Relaxed structures: Pa-3 PdAs2(100) on Pm-3m BaSnO3(110)

2 cells of PdAs2(100) on 3 of BaSnO3(110), with [010] along [1-10]; the film is strained by +2.9% and −3.0% in the plane and +0.4% along its normal. The learned potential PET-MAD placed the film on the substrate, for up to three pairs of terminations. DFT then relaxed up to 6 Å on each side of the interface, with the rest of the substrate held and the rest of the film rigid, and the same atoms of each slab alone.

The interface (32 As, 21 Ba, 63 O, 16 Pd and 21 Sn atoms), relaxed in r2SCAN+rVV10:
153
Lattice="0 5.8312 0 -12.3698 0 0 0 0 44.8" pbc="T T F"
O -10.307 4.471 6.504
O -6.184 4.471 6.504
O -2.061 4.471 6.504
Ba -8.245 5.684 7.512
Ba -4.122 5.684 7.512
Ba 0.001 5.684 7.512
O -8.245 2.621 7.656
O -4.122 2.621 7.656
O 0.001 2.621 7.656
Sn -10.307 2.974 7.753
Sn -6.183 2.974 7.753
Sn -2.06 2.974 7.753
O -10.308 1.304 8.951
O -6.185 1.304 8.951
O -2.061 1.304 8.951
O -10.312 4.23 9.324
O -6.188 4.23 9.324
O -2.065 4.23 9.324
O -8.247 0.017 10.583
O -4.124 0.017 10.583
O -0.001 0.017 10.583
Ba -8.249 2.889 10.633
Ba -4.126 2.889 10.633
Ba -0.003 2.889 10.633
Sn -10.309 5.826 10.587
Sn -6.185 5.826 10.587
Sn -2.062 5.826 10.587
O -10.308 1.458 12.056
O -6.185 1.458 12.056
O -2.062 1.458 12.056
O -10.308 4.373 12.056
O -6.185 4.373 12.056
O -2.062 4.373 12.056
Ba -8.246 0 13.514
Ba -4.123 0 13.514
Ba 0 0 13.514
Sn -10.308 2.916 13.514
O -8.246 2.916 13.514
Sn -6.185 2.916 13.514
O -4.123 2.916 13.514
Sn -2.062 2.916 13.514
O 0 2.916 13.514
O -10.308 1.458 14.971
O -6.185 1.458 14.971
O -2.062 1.458 14.971
O -10.308 4.373 14.971
O -6.185 4.373 14.971
O -2.062 4.373 14.971
Sn -10.308 0 16.429
O -8.246 0 16.429
Sn -6.185 0 16.429
O -4.123 0 16.429
Sn -2.062 0 16.429
O 0 0 16.429
Ba -8.246 2.916 16.429
Ba -4.123 2.916 16.429
Ba 0 2.916 16.429
O -10.308 1.458 17.887
O -6.185 1.458 17.887
O -2.062 1.458 17.887
O -10.308 4.373 17.887
O -6.185 4.373 17.887
O -2.062 4.373 17.887
Ba -8.246 0 19.345
Ba -4.123 0 19.345
Ba 0 0 19.345
Sn -10.308 2.916 19.345
O -8.246 2.916 19.345
Sn -6.185 2.916 19.345
O -4.123 2.916 19.345
Sn -2.062 2.916 19.345
O 0 2.916 19.345
O -10.308 1.458 20.803
O -6.185 1.458 20.803
O -2.062 1.458 20.803
O -10.308 4.373 20.803
O -6.185 4.373 20.803
O -2.062 4.373 20.803
Ba -12.328 2.906 22.249
Ba -8.288 2.909 22.241
Ba -4.118 2.905 22.216
Sn -2.058 5.818 22.25
O -8.24 0.019 22.289
O -0.004 0.028 22.283
Sn -10.308 5.829 22.272
Sn -6.183 5.819 22.251
O -4.119 5.809 22.273
O -10.326 4.306 23.659
O -6.183 4.342 23.673
O -2.029 4.34 23.679
O -2.143 1.32 23.848
O -10.307 1.391 23.808
O -6.093 1.308 23.863
O -8.223 2.801 25.011
O -4.117 3.001 25.036
O -0.01 2.729 25.098
Sn -6.196 2.926 25.091
Sn -2.046 2.917 25.1
Sn -10.303 2.963 25.245
Ba -4.11 5.745 25.216
Ba -12.304 5.825 25.202
Ba -8.313 5.819 25.197
O -10.325 4.663 26.397
O -6.411 4.389 26.533
O -1.798 4.354 26.536
As -9.991 2.006 27.812
As -3.89 2.073 27.938
As -0.912 3.68 28.02
As -6.793 3.62 28.156
Pd -10.849 4.285 28.485
Pd -7.696 1.39 28.575
Pd -1.611 1.436 28.623
Pd -4.603 4.276 28.877
As -11.591 0.75 29.119
As -8.512 5.002 29.225
As -5.386 0.745 29.304
As -2.311 5.048 29.372
As -11.564 3.694 30.814
As -8.528 2.059 30.902
As -2.342 2.061 30.955
As -5.449 3.642 31.09
Pd -10.845 1.408 31.548
Pd -7.792 4.34 31.599
Pd -1.536 4.333 31.614
Pd -4.687 1.376 31.66
As -7.048 0.771 32.3
As -0.807 0.78 32.291
As -10.123 4.973 32.27
As -3.889 4.969 32.338
As -10.077 2.05 33.921
As -3.892 2.05 33.921
As -6.98 3.648 33.917
As -0.795 3.648 33.917
Pd -7.743 1.399 34.61
Pd -1.558 1.399 34.61
Pd -10.834 4.301 34.612
Pd -4.649 4.301 34.612
As -11.582 0.737 35.287
As -5.397 0.737 35.287
As -8.488 4.959 35.286
As -2.303 4.959 35.286
As -8.384 2.019 37.045
As -2.199 2.019 37.045
As -11.479 3.682 37.046
As -5.294 3.682 37.046
Pd -10.758 1.354 37.526
Pd -4.573 1.354 37.526
Pd -7.669 4.347 37.526
Pd -1.484 4.347 37.526
As -6.797 0.681 38.293
As -0.613 0.681 38.293
As -9.893 5.018 38.293
As -3.708 5.018 38.293

The strained slab of Pa-3 PdAs2(100) alone (32 As and 16 Pd atoms), relaxed in r2SCAN+rVV10:
48
Lattice="0 5.8312 0 -12.3698 0 0 0 0 24" pbc="T T F"
As -9.803 2.091 6.836
As -3.618 2.091 6.836
As -6.711 3.582 6.836
As -0.526 3.582 6.836
Pd -7.588 1.404 7.647
Pd -1.403 1.404 7.647
Pd -10.681 4.27 7.647
Pd -4.496 4.27 7.647
As -11.4 0.768 8.101
As -5.215 0.768 8.101
As -8.308 4.906 8.1
As -2.123 4.906 8.1
As -8.545 2.029 9.805
As -2.36 2.029 9.805
As -11.637 3.644 9.805
As -5.452 3.644 9.805
Pd -10.866 1.365 10.497
Pd -4.681 1.364 10.497
Pd -7.773 4.309 10.496
Pd -1.588 4.309 10.496
As -7.028 0.734 11.173
As -0.843 0.734 11.173
As -10.12 4.939 11.173
As -3.935 4.939 11.173
As -10.097 2.037 12.813
As -3.912 2.037 12.813
As -7 3.635 12.809
As -0.816 3.635 12.809
Pd -7.763 1.385 13.503
Pd -1.579 1.385 13.503
Pd -10.854 4.288 13.505
Pd -4.67 4.288 13.505
As -11.603 0.724 14.18
As -5.418 0.724 14.18
As -8.508 4.945 14.179
As -2.324 4.945 14.179
As -8.405 2.006 15.938
As -2.22 2.006 15.938
As -11.499 3.668 15.938
As -5.314 3.668 15.938
Pd -10.778 1.34 16.419
Pd -4.593 1.34 16.419
Pd -7.689 4.333 16.419
Pd -1.504 4.333 16.419
As -6.818 0.668 17.185
As -0.633 0.668 17.185
As -9.913 5.005 17.185
As -3.728 5.005 17.185
